Relaxed structures from a DFT study of atomic F adsorbed on bare CoSi2(111), ending in a Si-Co-Si trilayer

They can include metastable forms and reference structures, such as a clean host or a free molecule. Learned potentials proposed many of the starting structures, and made any amorphous part.

A slab (Co27FSi54), relaxed in rev-vdW-DF2 with the first 27 atoms held:
82
Lattice="11.3464 0 0 -5.6732 9.8263 0 0 0 25.195" pbc="T T F"
Si 0 0 5.039
Si 3.782 0 5.039
Si 7.564 0 5.039
Si -1.891 3.275 5.039
Si 1.891 3.275 5.039
Si 5.673 3.275 5.039
Si -3.782 6.551 5.039
Si 0 6.551 5.039
Si 3.782 6.551 5.039
Co 0 2.184 5.811
Co 3.782 2.184 5.811
Co 7.565 2.184 5.811
Co -1.891 5.459 5.811
Co 1.891 5.459 5.811
Co 5.673 5.459 5.811
Co -3.782 8.735 5.811
Co 0 8.735 5.811
Co 3.782 8.735 5.811
Si 1.891 1.091 6.583
Si 5.673 1.091 6.583
Si 9.455 1.091 6.583
Si 0 4.367 6.583
Si 3.782 4.367 6.583
Si 7.564 4.367 6.583
Si -1.891 7.642 6.583
Si 1.891 7.642 6.583
Si 5.673 7.642 6.583
Si 0.003 2.182 8.089
Si 3.772 2.195 8.104
Si 7.582 2.194 8.105
Si -1.891 5.438 8.105
Si 1.899 5.439 8.105
Si 5.678 5.456 8.101
Si -3.796 8.738 8.104
Si 0.004 8.732 8.112
Si 3.804 8.737 8.105
Co 1.878 1.1 8.905
Co 5.677 1.103 8.918
Co 9.477 1.099 8.908
Co 0.005 4.345 8.908
Co 3.79 4.366 8.925
Co 7.567 4.365 8.926
Co -1.899 7.633 8.918
Co 1.908 7.633 8.92
Co 5.678 7.636 8.925
Si 3.776 0.003 9.617
Si 7.578 0.003 9.621
Si 0.004 6.536 9.621
Si -1.888 3.273 9.728
Si 1.9 3.274 9.726
Si 5.678 3.285 9.734
Si 3.799 6.54 9.734
Si 7.559 6.54 9.734
Si -5.668 9.819 9.726
Si 1.873 1.103 11.213
Si 9.496 1.104 11.216
Si 0.01 4.327 11.216
Si 3.795 4.363 11.237
Si 7.573 4.362 11.237
Si 5.684 7.634 11.238
Si 5.686 1.105 11.254
Si -1.897 7.625 11.253
Si 1.919 7.627 11.256
Co 3.777 0.003 11.887
Co 7.591 0.004 11.893
Co 0.01 6.527 11.893
Co 0.011 0 12.046
Co -1.877 3.267 12.05
Co 1.895 3.267 12.047
Co 5.682 3.276 12.058
Co -3.777 6.542 12.059
Co 3.797 6.542 12.058
Si 3.782 2.172 12.684
Si 7.578 2.173 12.688
Si -1.875 5.453 12.688
Si 1.888 5.453 12.686
Si -3.772 8.739 12.684
Si 0.007 8.731 12.654
Si 3.788 8.739 12.686
Si 0.007 2.18 12.751
Si 5.68 5.455 12.751
F 0.003 8.735 14.28

A slab (Co27FSi54), relaxed in vdW-DF2 with the first 27 atoms held:
82
Lattice="11.6053 0 0 -5.8027 10.0505 0 0 0 25.77" pbc="T T F"
Si 0 0 5.154
Si 3.869 0 5.154
Si 7.737 0 5.154
Si -1.934 3.35 5.154
Si 1.934 3.35 5.154
Si 5.802 3.35 5.154
Si -3.869 6.7 5.154
Si 0 6.7 5.154
Si 3.869 6.7 5.154
Co 0 2.234 5.944
Co 3.869 2.234 5.944
Co 7.737 2.234 5.944
Co -1.934 5.584 5.944
Co 1.934 5.584 5.944
Co 5.802 5.584 5.944
Co -3.869 8.934 5.944
Co 0 8.934 5.944
Co 3.869 8.934 5.944
Si 1.934 1.116 6.733
Si 5.802 1.116 6.733
Si 9.671 1.116 6.733
Si 0 4.466 6.733
Si 3.869 4.466 6.733
Si 7.737 4.466 6.733
Si -1.934 7.817 6.733
Si 1.934 7.817 6.733
Si 5.802 7.817 6.733
Si 0.004 2.231 8.259
Si 3.852 2.243 8.286
Si 7.763 2.242 8.287
Si -1.929 5.556 8.287
Si 1.94 5.557 8.287
Si 5.809 5.58 8.282
Si -3.885 8.943 8.286
Si 0.005 8.931 8.299
Si 3.894 8.942 8.287
Co 1.912 1.129 9.111
Co 5.807 1.133 9.124
Co 9.702 1.127 9.114
Co 0.006 4.434 9.114
Co 3.875 4.464 9.136
Co 7.744 4.463 9.136
Co -1.946 7.805 9.124
Co 1.956 7.804 9.128
Co 5.808 7.812 9.136
Si 3.859 0.005 9.814
Si 7.754 0.006 9.823
Si 0.003 6.682 9.823
Si -1.928 3.346 9.97
Si 1.943 3.347 9.969
Si 5.81 3.364 9.972
Si 3.89 6.688 9.973
Si 7.728 6.687 9.973
Si -5.796 10.044 9.969
Si 1.914 1.128 11.478
Si 5.821 1.141 11.535
Si 9.722 1.129 11.482
Si 0.014 4.416 11.482
Si 3.884 4.459 11.506
Si 7.75 4.459 11.505
Si -1.946 7.789 11.535
Si 1.977 7.792 11.54
Si 5.817 7.807 11.506
Co 3.864 0.002 12.128
Co 7.771 0.004 12.138
Co 0.014 6.668 12.139
Co -1.917 3.34 12.34
Co 1.942 3.338 12.338
Co 5.816 3.353 12.345
Co 3.891 6.687 12.346
Co 7.741 6.686 12.345
Co -5.788 10.049 12.338
Si 0.01 8.927 12.907
Si 3.875 2.22 13.001
Si 7.749 2.221 13.008
Si -1.918 5.579 13.008
Si 1.935 5.578 13.006
Si -3.853 8.934 13.001
Si 3.873 8.935 13.006
Si 0.008 2.228 13.074
Si 5.812 5.578 13.081
F 0.006 8.93 14.552

A slab (Co27FSi54), relaxed in RPBE with the first 27 atoms held:
82
Lattice="11.4353 0 0 -5.7177 9.9033 0 0 0 25.3925" pbc="T T F"
Si 0 0 5.079
Si 3.812 0 5.079
Si 7.624 0 5.079
Si -1.905 3.301 5.079
Si 1.905 3.301 5.079
Si 5.717 3.301 5.079
Si -3.812 6.602 5.079
Si 0 6.602 5.079
Si 3.812 6.602 5.079
Co 0 2.201 5.856
Co 3.812 2.201 5.856
Co 7.624 2.201 5.856
Co -1.906 5.502 5.856
Co 1.905 5.502 5.856
Co 5.717 5.502 5.856
Co -3.812 8.803 5.856
Co 0 8.803 5.856
Co 3.812 8.803 5.856
Si 1.905 1.1 6.635
Si 5.717 1.1 6.635
Si 9.529 1.1 6.635
Si 0 4.401 6.635
Si 3.812 4.401 6.635
Si 7.624 4.401 6.635
Si -1.906 7.702 6.635
Si 1.905 7.702 6.635
Si 5.717 7.702 6.635
Si 0.004 2.199 8.151
Si 3.804 2.211 8.167
Si 7.642 2.21 8.168
Si -1.905 5.48 8.168
Si 1.916 5.481 8.168
Si 5.724 5.498 8.163
Si -3.824 8.805 8.167
Si 0.006 8.8 8.175
Si 3.835 8.804 8.168
Co 1.894 1.107 8.974
Co 5.723 1.11 8.988
Co 9.553 1.106 8.976
Co 0.007 4.379 8.976
Co 3.822 4.399 8.994
Co 7.628 4.398 8.994
Co -1.911 7.692 8.988
Co 1.924 7.692 8.991
Co 5.724 7.694 8.994
Si 3.806 0.003 9.684
Si 7.64 0.003 9.69
Si 0.006 6.585 9.69
Si -1.901 3.298 9.797
Si 1.916 3.299 9.797
Si 5.725 3.31 9.804
Si 3.831 6.59 9.805
Si 7.62 6.59 9.804
Si -5.71 9.895 9.796
Si 1.89 1.11 11.299
Si 5.734 1.112 11.344
Si 9.574 1.111 11.301
Si 0.013 4.359 11.301
Si 3.828 4.396 11.321
Si 7.634 4.395 11.322
Si -1.909 7.683 11.343
Si 1.938 7.685 11.346
Si 5.731 7.691 11.322
Co 3.81 0.001 11.975
Co 7.653 0.002 11.982
Co 0.013 6.577 11.982
Co 0.014 -0.001 12.136
Co -1.889 3.291 12.139
Co 1.913 3.291 12.137
Co 5.73 3.3 12.149
Co -3.803 6.592 12.15
Co 3.829 6.591 12.15
Si 3.813 2.188 12.75
Si -3.8 8.807 12.75
Si 0.011 8.798 12.738
Si 0.01 2.195 12.823
Si 7.642 2.19 12.754
Si -1.887 5.492 12.754
Si 1.907 5.492 12.753
Si 5.728 5.496 12.82
Si 3.822 8.807 12.753
F 0.007 8.801 14.377
